LiZr3C2 (P63/mmc)

LiZr3C2 was built from MgZr3C2 (P63/mmc; itself a constructed crystal) by replacing Mg by Li.

r2SCAN: meta-GGA DFT (VASP), gave the structure
PBEsol: plane-wave DFT (VASP), relaxed for itself
PET-OMat-S: machine-learned potential, relaxed for itself
SOGGA: plane-wave DFT (VASP), relaxed for itself

Computing times, on virtual CPUs of a shared AMD EPYC server
Method | k-points | One run
r2SCAN (VASP) | 11×11×2 | 5 min on 2 CPUs
PBEsol (VASP) | 11×11×2 | 3.7 min on 1 CPU
SOGGA (VASP) | 11×11×2 | 5.9 min on 1 CPU
PET-OMat-S | n/a | under 1 s on 1 CPU
One run is the wall time to compute the 12-atom cell from scratch, at fixed geometry with those k-points, plus any analysis of its bands, orbitals and charges, which differs between methods.

The formation energy's elemental references include diamond-cubic C. SOGGA is a GGA for solids, which keeps the gradient expansion to second order. The density of states is a broadened average over interpolated bands, and can be 20% or more from the value at the Fermi level itself.

Property | Method and value
Formation energy (eV/atom) | r2SCAN gives −0.671, PBEsol gives −0.587, PET-OMat-S gives −0.571, SOGGA gives −0.572
Volume per atom (Å³) | r2SCAN gives 17.36, PBEsol gives 16.81, PET-OMat-S gives 17.02, SOGGA gives 16.71
Bulk modulus (GPa) | PET-OMat-S gives 64
Density of states within 0.4 eV of E_F (states/eV per atom) | r2SCAN gives 0.54, PBEsol gives 0.58, SOGGA gives 0.57

It has no band gap in r2SCAN, and the states at the Fermi level are mainly Zr d.

At 0 K, PET-OMat-S finds no imaginary vibration in a supercell of 48 atoms.

The crystal is hexagonal (P63/mmc). Its primitive cell in extended XYZ format, in Å:
12
Lattice="3.3341 0 0 -1.6671 2.8875 0 0 0 21.6412" pbc="T T T"
C 0 1.925 12.246
C 1.667 0.962 9.395
C 1.667 0.962 1.425
C 0 1.925 20.216
Li 0 0 5.41
Li 0 0 16.231
Zr 0 0 0
Zr 0 0 10.821
Zr 0 1.925 2.578
Zr 1.667 0.962 19.063
Zr 1.667 0.962 13.399
Zr 0 1.925 8.242